Relaxed point defects in InSc3O10Ba6S4Cu4 (Amm2)

Each is one defect in a periodic cell, named by the atoms that it adds and removes. Nearby atoms may have rearranged, and its site needn't be the most stable one. Unless it was free, the lattice is the bulk crystal's, which may come from another functional.

One O vacancy (Ba24Cu16In4O39S16Sc12, charge +2), loosely relaxed in r2SCAN:
111
Lattice="0 -11.7375 0 -11.7375 0 0 -5.8687 2.9344 -13.6536" pbc="T T T"
O -17.491 -8.682 -13.643
Sc -8.797 -5.864 -11.672
Sc -14.531 -5.729 -11.704
Sc -14.668 0.007 -11.676
Sc -8.831 -0.026 -11.698
In -5.974 -8.906 -11.592
In -11.777 -8.79 -11.609
In -5.855 -2.977 -11.609
In -11.713 -2.909 -11.635
O -13.193 -4.393 -11.401
O -10.246 -4.44 -11.38
O -16.122 -1.457 -11.351
O -7.356 -1.463 -11.414
O -13.245 -1.444 -11.381
O -10.265 1.448 -11.406
O -7.408 1.397 -11.365
O -13.441 -7.382 -11.314
O -10.26 -7.317 -11.346
O -7.205 -7.276 -11.31
O -16.185 -4.641 -11.311
O -7.374 -4.425 -11.342
O -10.25 -1.445 -11.34
O -13.227 1.429 -11.347
O -16.079 1.602 -11.317
Ba -8.846 -8.828 -9.608
Ba -11.716 -5.867 -9.601
Ba -14.673 -2.912 -9.604
Ba -8.808 -2.928 -9.628
Ba -11.733 -0.004 -9.628
Ba -5.894 -0.041 -9.615
Ba -14.611 -8.878 -9.462
Ba -5.948 -5.803 -9.458
S -5.863 -8.798 -8.164
S -14.689 -5.88 -8.154
S -11.733 -8.805 -8.068
S -8.825 -5.869 -8.068
S -11.749 -2.945 -8.104
S -5.869 -2.926 -8.067
S -14.682 -0.02 -8.081
S -8.801 -0.008 -8.088
Cu -7.331 -10.271 -6.813
Cu -7.349 -7.402 -6.805
Cu -13.205 -7.255 -6.81
Cu -10.28 -7.334 -6.801
Cu -4.402 -7.328 -6.801
Cu -13.217 -4.409 -6.801
Cu -10.274 -4.36 -6.816
Cu -4.322 -4.388 -6.798
Cu -7.395 -4.344 -6.775
Cu -13.185 -1.468 -6.826
Cu -10.279 -1.485 -6.805
Cu -7.357 -1.478 -6.819
Cu -4.406 -1.464 -6.794
Cu -13.171 1.4 -6.777
Cu -10.281 1.435 -6.83
Cu -4.478 1.434 -6.802
S -8.799 -8.811 -5.576
S -2.939 -8.811 -5.618
S -11.741 -5.857 -5.557
S -5.872 -5.862 -5.611
S -2.923 -2.928 -5.554
S -5.88 0.003 -5.554
S -8.816 -2.922 -5.528
S -11.731 -0.017 -5.55
Ba -11.735 -8.807 -4.045
Ba -5.864 -8.794 -4.029
Ba -8.795 -5.873 -4.038
Ba -2.925 -5.878 -4.012
Ba -11.738 -2.923 -4.002
Ba -5.869 -2.925 -4.019
Ba -8.804 0.008 -4.035
Ba -2.922 0.003 -4.011
O -10.263 -10.262 -2.324
O -7.332 -10.258 -2.303
O -4.392 -10.259 -2.289
O -1.456 -10.265 -2.285
O -10.257 -7.338 -2.312
O -7.333 -7.335 -2.263
O -4.394 -7.347 -2.283
O -1.452 -7.348 -2.279
O -10.257 -4.399 -2.284
O -7.343 -4.399 -2.286
O -4.394 -4.396 -2.34
O -1.457 -4.399 -2.266
O -10.265 -1.456 -2.27
O -7.34 -1.455 -2.273
O -4.393 -1.457 -2.278
O -1.457 -1.458 -2.221
Sc -8.804 -8.807 -2.013
Sc -2.919 -8.807 -2.012
Sc -11.724 -5.872 -2.025
Sc -5.85 -5.852 -2.025
Sc -8.802 -2.923 -2.021
Sc -2.937 -2.94 -2.017
Sc -11.72 0.016 -1.973
Sc -5.865 0.01 -2.025
O -5.881 -11.688 -0.053
Ba -11.769 -8.756 -0.127
Ba -5.808 -8.772 -0.137
O -11.683 -5.893 -0.053
Ba -8.77 -5.807 -0.142
O -5.84 -5.843 -0.068
Ba -11.758 -2.995 -0.07
Ba -8.751 -0.035 -0.129
Ba -2.991 -0.026 -0.069
O -8.858 -8.855 -0.001
O -2.924 -8.826 -0.008
Ba -2.917 -5.862 -0.025
O -2.967 -2.961 -0.031
O -8.822 -2.928 -0.013
Ba -5.864 -2.919 -0.029

One O vacancy (Ba24Cu16In4O39S16Sc12, charge +1, atomic moments summing to 0.6 μB), loosely relaxed in r2SCAN:
111
Lattice="0 -11.7375 0 -11.7375 0 0 -5.8687 2.9344 -13.6536" pbc="T T T"
Sc -14.585 -5.782 -11.693
Sc -8.829 -5.846 -11.685
Sc -14.648 -0.027 -11.688
Sc -8.788 0.017 -11.69
In -11.772 -8.792 -11.61
In -5.834 -8.767 -11.573
In -5.857 -2.969 -11.608
In -11.719 -2.915 -11.625
O -10.305 -7.286 -11.357
O -7.373 -7.274 -11.354
O -13.225 -4.422 -11.424
O -7.391 -4.403 -11.36
O -16.091 -1.5 -11.359
O -10.23 -1.425 -11.374
O -7.336 -1.432 -11.396
O -16.077 1.43 -11.362
O -13.207 1.412 -11.364
O -10.235 1.469 -11.39
O -7.338 1.466 -11.403
O -13.409 -7.386 -11.317
O -16.189 -4.605 -11.312
O -10.267 -4.413 -11.335
O -13.217 -1.465 -11.335
Ba -8.813 -8.803 -9.633
Ba -11.736 -5.871 -9.602
Ba -14.676 -2.933 -9.603
Ba -8.806 -2.912 -9.629
Ba -11.717 -0.002 -9.628
Ba -5.869 -0.008 -9.638
Ba -14.662 -8.882 -9.525
Ba -5.951 -5.854 -9.523
S -11.743 -8.809 -8.075
S -5.872 -8.811 -8.068
S -14.692 -5.888 -8.143
S -8.826 -5.866 -8.056
S -11.747 -2.943 -8.096
S -5.872 -2.939 -8.074
S -14.68 -0.022 -8.068
S -8.797 0 -8.085
Cu -10.278 -7.352 -6.808
Cu -7.365 -7.385 -6.793
Cu -13.214 -7.277 -6.819
Cu -4.397 -7.318 -6.798
Cu -13.22 -4.416 -6.797
Cu -10.272 -4.36 -6.82
Cu -7.386 -4.353 -6.78
Cu -4.343 -4.405 -6.812
Cu -13.185 -1.468 -6.825
Cu -10.278 -1.481 -6.805
Cu -7.341 -1.474 -6.823
Cu -4.418 -1.469 -6.8
Cu -13.183 1.413 -6.786
Cu -4.456 1.419 -6.784
Cu -10.278 1.451 -6.828
Cu -7.336 1.457 -6.815
S -2.934 -8.806 -5.584
S -11.742 -5.861 -5.559
S -5.875 -5.859 -5.579
S -2.927 -2.935 -5.558
S -8.811 -8.814 -5.545
S -8.813 -2.92 -5.528
S -11.731 -0.012 -5.546
S -5.878 -0.011 -5.528
Ba -11.74 -8.801 -4.039
Ba -5.875 -8.795 -4.031
Ba -8.799 -5.88 -4.034
Ba -2.93 -5.868 -4.009
Ba -11.734 -2.926 -4.001
Ba -5.861 -2.933 -4.015
Ba -8.801 0.003 -4.031
Ba -2.923 0.003 -4.007
O -10.266 -10.264 -2.328
O -7.336 -10.264 -2.291
O -4.401 -10.253 -2.307
O -1.461 -10.254 -2.281
O -10.265 -7.339 -2.297
O -7.339 -7.34 -2.253
O -4.404 -7.341 -2.307
O -1.459 -7.338 -2.281
O -10.251 -4.406 -2.304
O -7.338 -4.408 -2.307
O -4.389 -4.392 -2.309
O -1.461 -4.396 -2.281
O -10.253 -1.462 -2.271
O -7.334 -1.461 -2.277
O -4.39 -1.463 -2.288
O -1.457 -1.459 -2.267
Sc -8.812 -8.813 -2.01
Sc -2.934 -8.798 -2.02
Sc -11.729 -5.858 -2.016
Sc -5.853 -5.855 -2.021
Sc -8.793 -2.938 -2.026
Sc -2.924 -2.927 -2.012
Sc -11.726 0.01 -2.001
Sc -5.852 0.005 -2.02
O -5.882 -11.699 -0.053
Ba -11.783 -8.761 -0.121
Ba -5.835 -8.786 -0.122
O -11.694 -5.89 -0.051
Ba -8.781 -5.834 -0.124
O -5.844 -5.846 -0.063
Ba -8.757 -0.047 -0.12
O -11.687 -11.681 -0.032
O -8.87 -8.867 0
O -2.962 -8.79 -0.024
Ba -2.914 -5.837 -0.02
O -8.787 -2.965 -0.027
Ba -11.734 -2.92 -0.006
Ba -5.839 -2.916 -0.025
O -2.935 -2.93 -0.024
Ba -2.919 0.001 -0.006

One S vacancy (Ba24Cu16In4O40S15Sc12, charge +2), loosely relaxed in r2SCAN:
111
Lattice="0 -11.7375 0 -11.7375 0 0 -5.8687 2.9344 -13.6536" pbc="T T T"
Sc -14.669 -5.879 -11.693
Sc -8.802 -5.881 -11.689
Sc -14.669 0.009 -11.686
Sc -8.8 0.008 -11.693
In -11.741 -8.801 -11.629
In -5.864 -8.8 -11.629
In -11.742 -2.94 -11.633
In -5.862 -2.94 -11.632
O -16.106 -4.428 -11.35
O -10.243 -4.43 -11.387
O -7.362 -4.43 -11.388
O -16.109 -1.446 -11.359
O -13.232 -1.448 -11.359
O -10.242 -1.447 -11.4
O -7.36 -1.448 -11.397
O -16.116 1.447 -11.353
O -13.226 1.447 -11.351
O -16.113 -7.314 -11.344
O -13.229 -7.315 -11.341
O -10.243 -7.32 -11.336
O -7.364 -7.322 -11.337
O -13.233 -4.429 -11.349
O -10.243 1.452 -11.35
O -7.361 1.453 -11.348
Ba -5.892 -5.851 -9.688
Ba -11.715 -5.849 -9.684
Ba -8.803 -2.941 -9.654
Ba -11.72 -0.022 -9.697
Ba -5.885 -0.022 -9.695
Ba -14.671 -8.812 -9.584
Ba -8.805 -8.802 -9.613
Ba -14.67 -2.933 -9.629
S -8.808 -5.843 -8.101
S -11.724 -2.938 -8.105
S -5.885 -2.934 -8.107
S -8.807 -0.031 -8.109
S -11.805 -8.805 -7.913
S -5.805 -8.799 -7.914
S -14.673 -5.93 -7.918
S -14.671 0.064 -7.92
Cu -12.896 -7.022 -6.969
Cu -4.711 -7.021 -6.957
Cu -12.887 1.147 -6.967
Cu -4.722 1.155 -6.972
Cu -10.197 -7.23 -6.785
Cu -7.424 -7.238 -6.808
Cu -10.259 -4.373 -6.796
Cu -7.35 -4.38 -6.795
Cu -13.126 -4.325 -6.791
Cu -4.492 -4.325 -6.803
Cu -13.119 -1.544 -6.808
Cu -10.269 -1.495 -6.799
Cu -7.351 -1.493 -6.802
Cu -4.491 -1.54 -6.795
Cu -10.191 1.36 -6.797
Cu -7.429 1.356 -6.79
S -8.804 -8.806 -5.561
S -2.936 -2.934 -5.553
S -11.691 -5.821 -5.451
S -8.802 -2.935 -5.534
S -5.918 -0.052 -5.456
S -5.918 -5.822 -5.448
S -11.687 -0.052 -5.448
Ba -11.689 -8.806 -4.028
Ba -5.912 -8.806 -4.025
Ba -8.8 -5.853 -3.968
Ba -2.93 -5.827 -4.014
Ba -11.719 -2.937 -3.971
Ba -5.884 -2.938 -3.97
Ba -8.802 -0.02 -3.965
Ba -2.93 -0.045 -4.022
O -4.383 -10.257 -2.399
O -1.478 -10.255 -2.398
O -4.382 -7.358 -2.392
O -1.479 -7.359 -2.389
O -10.272 -10.259 -2.299
O -7.326 -10.262 -2.302
O -10.27 -7.353 -2.301
O -7.328 -7.352 -2.305
O -10.268 -4.404 -2.253
O -7.329 -4.404 -2.251
O -4.386 -4.407 -2.292
O -1.473 -4.408 -2.293
O -10.269 -1.468 -2.25
O -7.329 -1.468 -2.254
O -4.387 -1.466 -2.3
O -1.473 -1.465 -2.303
Sc -8.796 -8.808 -2.009
Sc -2.932 -8.81 -1.999
Sc -11.742 -5.884 -2.026
Sc -5.854 -5.883 -2.027
Sc -8.798 -2.936 -1.99
Sc -2.928 -2.935 -2.008
Sc -11.743 0.009 -2.026
Sc -5.854 0.007 -2.026
O -5.834 -11.702 -0.064
O -0.033 -11.701 -0.065
O -11.754 -5.91 -0.068
O -5.848 -5.913 -0.069
Ba -11.731 -2.942 -0.058
Ba -5.865 -2.941 -0.055
Ba -11.713 -8.802 -0.033
O -8.797 -8.811 -0.02
Ba -5.885 -8.803 -0.041
O -2.932 -8.831 -0.027
Ba -8.799 -5.866 -0.035
Ba -2.932 -5.849 -0.002
O -8.799 -2.929 -0.007
O -2.928 -2.914 -0.022
Ba -8.799 -0.008 -0.033
Ba -2.933 -0.027 -0.011

One S vacancy (Ba24Cu16In4O40S15Sc12, charge -2), loosely relaxed in r2SCAN:
111
Lattice="0 -11.7375 0 -11.7375 0 0 -5.8687 2.9344 -13.6536" pbc="T T T"
Ba -14.775 -8.807 -13.55
Ba -8.709 -8.8 -13.553
Ba -5.867 0.102 -13.55
Ba -5.87 -5.974 -13.547
Sc -14.648 -5.838 -11.69
Sc -8.839 -5.83 -11.688
Sc -14.638 -0.042 -11.699
Sc -8.837 -0.031 -11.696
In -11.737 -8.808 -11.583
O -16.048 -7.243 -11.583
O -7.439 -7.238 -11.576
In -11.743 -2.93 -11.611
In -5.869 -2.936 -11.594
O -16.041 1.367 -11.586
O -7.433 1.372 -11.583
O -10.268 -7.296 -11.352
O -13.216 1.428 -11.35
O -13.221 -7.308 -11.345
O -16.117 -4.421 -11.324
O -13.215 -4.409 -11.322
O -10.273 -4.402 -11.346
O -7.373 -4.408 -11.34
O -16.109 -1.458 -11.345
O -13.212 -1.466 -11.329
O -10.268 -1.457 -11.321
O -7.365 -1.452 -11.345
O -10.251 1.441 -11.328
In -5.873 -8.804 -11.184
Ba -14.724 -8.817 -9.657
Ba -5.861 0.05 -9.657
Ba -8.757 -8.793 -9.648
Ba -11.743 -5.869 -9.609
Ba -5.882 -5.917 -9.646
Ba -14.679 -2.931 -9.61
Ba -8.802 -2.931 -9.614
Ba -11.743 0.003 -9.611
S -11.738 -8.803 -8.108
S -14.694 -5.898 -8.086
S -8.829 -5.853 -8.125
S -11.742 -2.925 -8.058
S -5.87 -2.924 -8.081
S -14.664 0.004 -8.118
S -8.783 0.024 -8.098
Cu -4.388 -7.365 -6.858
Cu -7.359 -4.442 -6.868
Cu -10.267 -10.254 -6.815
Cu -13.208 -7.374 -6.825
Cu -10.252 -7.331 -6.84
Cu -13.209 -4.412 -6.809
Cu -10.258 -4.404 -6.839
Cu -4.408 -4.408 -6.829
Cu -13.233 -1.417 -6.813
Cu -10.258 -1.446 -6.792
Cu -7.334 -1.425 -6.814
Cu -4.365 -1.423 -6.837
Cu -13.215 1.442 -6.823
Cu -7.326 1.417 -6.828
Cu -4.961 -9.729 -6.736
Cu -6.735 -7.96 -6.75
S -8.808 -8.789 -5.589
S -2.907 -8.843 -5.563
S -11.746 -5.875 -5.574
S -5.894 -5.869 -5.602
S -8.8 -2.918 -5.569
S -2.928 -2.938 -5.567
S -11.72 0.007 -5.558
S -5.831 -0.017 -5.557
Ba -8.79 -5.884 -4.073
Ba -5.867 -2.937 -4.051
Ba -11.731 -8.813 -3.996
Ba -2.932 -5.875 -4.035
Ba -11.735 -2.929 -3.995
Ba -8.805 0.004 -3.974
Ba -2.934 0.008 -4.005
Ba -5.864 -8.809 -3.92
O -10.264 -10.264 -2.26
O -7.333 -10.268 -2.284
O -4.397 -10.27 -2.284
O -1.469 -10.263 -2.265
O -10.254 -7.33 -2.329
O -7.339 -7.324 -2.317
O -4.393 -7.324 -2.311
O -1.472 -7.329 -2.323
O -10.25 -4.418 -2.34
O -7.329 -4.407 -2.345
O -4.403 -4.406 -2.343
O -1.477 -4.413 -2.32
O -10.262 -1.476 -2.267
O -7.324 -1.485 -2.317
O -4.411 -1.485 -2.321
O -1.476 -1.475 -2.279
Sc -8.806 -8.796 -2
Sc -2.924 -8.8 -2.004
Sc -11.73 -5.871 -2.006
Sc -5.867 -5.859 -2.022
Sc -8.796 -2.947 -2.019
Sc -2.938 -2.94 -2.017
Sc -5.865 -0.014 -1.985
Sc -11.741 -0.004 -1.941
Ba -8.814 -5.87 -0.069
O -5.875 -5.854 -0.06
Ba -2.922 -5.869 -0.055
Ba -5.869 -2.922 -0.053
Ba -5.863 -8.819 -0.017
O -8.724 -8.707 -0.031
O -3.005 -8.712 -0.033
O -11.731 -5.873 -0.046
O -8.715 -3.033 -0.044
O -3.025 -3.02 -0.041
O -5.868 -0.017 -0.032
O -0.007 -0.004 -0.006

One S vacancy (Ba24Cu16In4O40S15Sc12, charge +1, atomic moments summing to 0.3 μB), loosely relaxed in r2SCAN:
111
Lattice="0 -11.7375 0 -11.7375 0 0 -5.8687 2.9344 -13.6536" pbc="T T T"
Sc -14.671 -5.876 -11.691
Sc -8.803 -5.878 -11.681
Sc -14.671 0.004 -11.683
Sc -8.801 0.006 -11.694
In -11.742 -8.803 -11.617
In -5.867 -8.804 -11.617
In -11.742 -2.939 -11.622
In -5.865 -2.938 -11.621
O -16.116 -7.311 -11.353
O -13.23 -7.313 -11.351
O -16.11 -4.428 -11.353
O -13.234 -4.429 -11.351
O -10.245 -4.429 -11.373
O -7.363 -4.429 -11.376
O -16.112 -1.444 -11.35
O -13.233 -1.448 -11.354
O -10.244 -1.445 -11.391
O -7.362 -1.447 -11.385
O -13.229 1.443 -11.351
O -10.243 1.448 -11.354
O -7.362 1.447 -11.351
O -10.245 -7.317 -11.34
O -7.363 -7.319 -11.342
O -16.116 1.443 -11.349
Ba -11.732 -5.86 -9.658
Ba -5.875 -5.86 -9.661
Ba -11.723 -0.013 -9.668
Ba -5.884 -0.014 -9.662
Ba -14.672 -8.797 -9.587
Ba -8.803 -8.808 -9.609
Ba -14.674 -2.94 -9.615
Ba -8.805 -2.933 -9.643
S -8.799 -5.857 -8.086
S -11.733 -2.935 -8.097
S -5.882 -2.938 -8.094
S -8.802 -0.014 -8.095
S -11.767 -8.802 -7.987
S -5.828 -8.799 -7.984
S -14.672 -5.9 -7.982
S -14.672 0.031 -7.984
Cu -13.015 -7.153 -6.938
Cu -4.588 -7.139 -6.921
Cu -13.01 1.281 -6.943
Cu -4.592 1.277 -6.939
Cu -10.212 -7.26 -6.777
Cu -7.365 -7.265 -6.801
Cu -13.137 -4.361 -6.782
Cu -10.269 -4.384 -6.804
Cu -7.345 -4.392 -6.798
Cu -4.479 -4.364 -6.794
Cu -13.134 -1.504 -6.802
Cu -10.275 -1.481 -6.807
Cu -7.349 -1.481 -6.802
Cu -4.478 -1.52 -6.782
Cu -10.224 1.387 -6.805
Cu -7.388 1.392 -6.777
S -8.798 -8.806 -5.558
S -2.934 -2.938 -5.556
S -11.719 -5.856 -5.495
S -5.885 -5.853 -5.48
S -8.806 -2.934 -5.544
S -11.719 -0.015 -5.491
S -5.887 -0.02 -5.497
Ba -11.715 -8.806 -4.035
Ba -5.884 -8.808 -4.033
Ba -8.799 -5.87 -3.988
Ba -2.931 -5.854 -4.026
Ba -11.734 -2.935 -3.991
Ba -5.868 -2.937 -3.989
Ba -8.802 -0.003 -3.987
Ba -2.931 -0.021 -4.032
O -10.269 -10.266 -2.298
O -7.331 -10.267 -2.299
O -4.389 -10.264 -2.348
O -1.473 -10.263 -2.347
O -4.388 -7.351 -2.343
O -1.472 -7.352 -2.341
O -10.268 -7.346 -2.299
O -7.331 -7.346 -2.301
O -10.267 -4.402 -2.274
O -7.333 -4.402 -2.27
O -4.393 -4.404 -2.293
O -1.468 -4.405 -2.296
O -10.267 -1.47 -2.271
O -7.333 -1.47 -2.274
O -4.394 -1.47 -2.3
O -1.467 -1.469 -2.301
Sc -8.798 -8.807 -2.018
Sc -2.931 -8.809 -1.994
Sc -11.74 -5.88 -2.02
Sc -5.858 -5.88 -2.022
Sc -8.8 -2.936 -1.998
Sc -2.929 -2.936 -2.019
Sc -11.74 0.005 -2.02
Sc -5.858 0.004 -2.019
O -11.753 -11.722 -0.057
O -5.852 -11.722 -0.057
O -11.74 -5.889 -0.06
O -5.862 -5.894 -0.061
Ba -11.729 -8.804 -0.048
O -8.8 -8.807 -0.024
Ba -5.872 -8.805 -0.049
O -2.934 -8.821 -0.014
Ba -8.801 -5.868 -0.031
Ba -2.933 -5.865 -0.027
Ba -11.732 -2.938 -0.047
O -8.802 -2.934 -0.011
Ba -5.867 -2.939 -0.047
O -2.93 -2.922 -0.027
Ba -8.802 -0.006 -0.023
Ba -2.932 -0.011 -0.032

One S vacancy (Ba24Cu16In4O40S15Sc12, charge -1, atomic moments summing to 0.6 μB), loosely relaxed in r2SCAN:
111
Lattice="0 -11.7375 0 -11.7375 0 0 -5.8687 2.9344 -13.6536" pbc="T T T"
O -5.876 2.935 -13.652
Ba -14.711 -8.809 -13.602
Ba -8.769 -8.799 -13.603
Ba -5.872 -5.909 -13.596
Ba -5.867 0.038 -13.604
Sc -14.662 -5.853 -11.671
Sc -8.825 -5.844 -11.67
Sc -14.649 -0.029 -11.69
Sc -8.824 -0.017 -11.683
In -11.737 -8.808 -11.58
In -11.742 -2.932 -11.609
In -5.868 -2.936 -11.59
In -5.873 -8.806 -11.464
O -16.082 -7.276 -11.471
O -7.405 -7.269 -11.466
O -16.073 1.399 -11.488
O -7.401 1.404 -11.475
O -10.258 -7.304 -11.353
O -10.264 -4.413 -11.363
O -13.22 -1.456 -11.351
O -16.114 -1.449 -11.352
O -7.358 -1.442 -11.353
O -13.225 1.435 -11.356
O -13.231 -7.316 -11.349
O -16.124 -4.431 -11.327
O -13.224 -4.42 -11.345
O -7.365 -4.418 -11.345
O -10.257 -1.448 -11.345
O -10.242 1.448 -11.333
Ba -14.71 -8.816 -9.634
Ba -8.769 -8.796 -9.624
Ba -11.744 -5.871 -9.609
Ba -5.881 -5.903 -9.62
Ba -14.68 -2.933 -9.611
Ba -8.8 -2.928 -9.616
Ba -11.74 0.004 -9.614
Ba -5.863 0.034 -9.636
S -11.738 -8.801 -8.113
S -14.691 -5.89 -8.092
S -8.829 -5.849 -8.13
S -11.742 -2.927 -8.068
S -5.869 -2.925 -8.092
S -14.664 -0.001 -8.124
S -8.785 0.016 -8.101
Cu -4.387 -7.358 -6.857
Cu -7.372 -4.431 -6.862
Cu -10.27 -10.268 -6.816
Cu -4.961 -9.729 -6.774
Cu -6.746 -7.952 -6.787
Cu -13.205 -7.358 -6.822
Cu -10.253 -7.32 -6.838
Cu -13.207 -4.401 -6.809
Cu -10.256 -4.403 -6.84
Cu -4.404 -4.401 -6.826
Cu -10.262 -1.452 -6.8
Cu -13.232 -1.421 -6.826
Cu -7.336 -1.438 -6.81
Cu -4.357 -1.437 -6.831
Cu -13.211 1.434 -6.83
Cu -7.327 1.421 -6.839
S -8.8 -8.79 -5.609
S -2.921 -8.841 -5.588
S -11.747 -5.872 -5.57
S -5.898 -5.876 -5.618
S -8.8 -2.918 -5.563
S -2.928 -2.939 -5.562
S -11.722 0.005 -5.559
S -5.831 -0.007 -5.578
Ba -8.791 -5.887 -4.067
Ba -11.732 -8.81 -4.009
Ba -2.932 -5.875 -4.031
Ba -11.735 -2.931 -4.007
Ba -5.866 -2.936 -4.044
Ba -8.803 0.005 -3.99
Ba -2.938 0.01 -4.021
Ba -5.866 -8.81 -3.926
O -10.269 -10.269 -2.266
O -7.338 -10.271 -2.276
O -4.394 -10.272 -2.276
O -1.465 -10.267 -2.271
O -10.258 -7.337 -2.316
O -7.341 -7.332 -2.297
O -4.391 -7.33 -2.295
O -1.469 -7.336 -2.31
O -10.255 -4.413 -2.325
O -7.331 -4.405 -2.33
O -4.399 -4.403 -2.323
O -1.471 -4.408 -2.303
O -10.267 -1.471 -2.266
O -7.328 -1.479 -2.307
O -4.404 -1.478 -2.31
O -1.471 -1.468 -2.281
Sc -8.81 -8.801 -1.991
Sc -2.922 -8.803 -1.995
Sc -11.729 -5.872 -2.009
Sc -5.867 -5.861 -2.015
Sc -8.798 -2.944 -2.019
Sc -2.934 -2.936 -2.014
Sc -11.741 -0.002 -1.955
Sc -5.864 -0.013 -1.99
Ba -8.805 -5.87 -0.055
O -5.872 -5.856 -0.057
O -8.771 -8.753 -0.012
Ba -5.865 -8.809 -0.002
O -2.965 -8.756 -0.015
O -11.727 -5.875 -0.045
Ba -2.927 -5.87 -0.043
O -8.755 -2.992 -0.034
O -2.982 -2.974 -0.028
Ba -5.868 -2.931 -0.043
O -5.865 -0.015 -0.033

One Ba vacancy (Ba23Cu16In4O40S16Sc12, charge -2), relaxed in r2SCAN:
111
Lattice="0 -11.7375 0 -11.7375 0 0 -5.8687 2.9344 -13.6536" pbc="T T T"
Sc -14.622 -5.868 -11.706
Sc -8.86 -5.868 -11.708
In -11.741 -2.996 -11.653
Sc -14.66 0.001 -11.688
Sc -8.817 0 -11.686
In -5.871 -8.796 -11.606
In -11.74 -8.745 -11.649
In -5.87 -2.941 -11.609
O -16.113 -7.308 -11.352
O -7.367 -7.308 -11.351
O -16.113 -4.428 -11.351
O -7.368 -4.427 -11.351
O -10.25 -1.451 -11.362
O -16.12 -1.435 -11.36
O -13.229 -1.45 -11.361
O -7.358 -1.438 -11.362
O -16.119 1.439 -11.363
O -13.23 1.45 -11.357
O -10.249 1.449 -11.357
O -7.358 1.437 -11.362
O -13.274 -7.349 -11.267
O -10.207 -7.349 -11.265
O -13.274 -4.388 -11.266
O -10.207 -4.387 -11.264
Ba -11.742 -5.869 -9.676
Ba -11.738 -0.004 -9.662
Ba -14.681 -8.805 -9.618
Ba -8.799 -8.809 -9.619
Ba -5.869 -5.869 -9.649
Ba -14.68 -2.93 -9.622
Ba -8.802 -2.925 -9.619
Ba -5.872 0 -9.634
S -11.739 -8.811 -8.076
S -5.869 -8.803 -8.102
S -14.679 -5.868 -8.067
S -8.805 -5.867 -8.066
S -11.738 -2.93 -8.063
S -5.87 -2.934 -8.091
S -14.673 -0.003 -8.09
S -8.805 0.001 -8.086
Cu -4.41 -10.257 -6.809
Cu -7.33 -10.244 -6.795
Cu -13.197 -7.332 -6.831
Cu -10.289 -7.335 -6.805
Cu -7.328 -7.345 -6.82
Cu -4.423 -7.345 -6.797
Cu -13.204 -4.413 -6.82
Cu -10.282 -4.414 -6.828
Cu -7.335 -4.396 -6.811
Cu -4.41 -4.401 -6.818
Cu -13.203 -1.453 -6.83
Cu -10.275 -1.456 -6.811
Cu -7.337 -1.467 -6.82
Cu -4.408 -1.469 -6.806
Cu -13.203 1.46 -6.814
Cu -10.279 1.46 -6.819
S -8.807 -8.806 -5.566
S -2.934 -8.806 -5.571
S -5.874 -5.867 -5.563
S -8.803 -2.93 -5.556
S -2.936 -2.929 -5.558
S -5.872 0.003 -5.578
S -11.741 -5.87 -5.541
S -11.74 0.002 -5.545
Ba -11.739 -8.808 -3.982
Ba -5.87 -8.802 -3.95
Ba -8.807 -5.866 -4.02
Ba -2.93 -5.865 -4.017
Ba -11.739 -2.933 -4.005
Ba -5.869 -2.934 -3.991
Ba -8.809 -0.003 -4.014
Ba -2.927 -0.005 -4.015
O -7.377 -10.308 -2.379
O -4.361 -10.31 -2.379
O -7.379 -7.298 -2.378
O -4.361 -7.298 -2.38
O -10.264 -10.269 -2.299
O -1.474 -10.27 -2.297
O -10.264 -7.34 -2.3
O -1.473 -7.342 -2.301
O -10.271 -4.396 -2.301
O -7.339 -4.402 -2.311
O -4.399 -4.402 -2.312
O -1.465 -4.397 -2.299
O -10.272 -1.475 -2.297
O -7.337 -1.467 -2.312
O -4.398 -1.467 -2.311
O -1.464 -1.475 -2.296
Sc -8.748 -8.805 -1.975
Sc -2.991 -8.804 -1.977
Sc -11.736 -5.881 -2.008
Sc -5.869 -5.922 -1.989
Sc -8.791 -2.935 -2.012
Sc -2.944 -2.936 -2.01
Sc -11.736 0.01 -2.007
Sc -5.869 0.055 -1.985
O -5.87 -5.723 -0.056
O -5.868 -0.145 -0.053
Ba -8.756 -11.697 -0.027
Ba -2.981 -11.696 -0.024
Ba -11.739 -8.801 -0.017
O -8.93 -8.805 -0.013
O -2.811 -8.804 -0.015
O -11.737 -5.86 -0.05
Ba -8.76 -5.914 -0.03
Ba -2.979 -5.915 -0.035
Ba -11.736 -2.934 -0.029
O -8.805 -2.936 -0.022
Ba -5.869 -2.931 -0.036
O -2.934 -2.937 -0.02
O -11.737 -0.005 -0.048
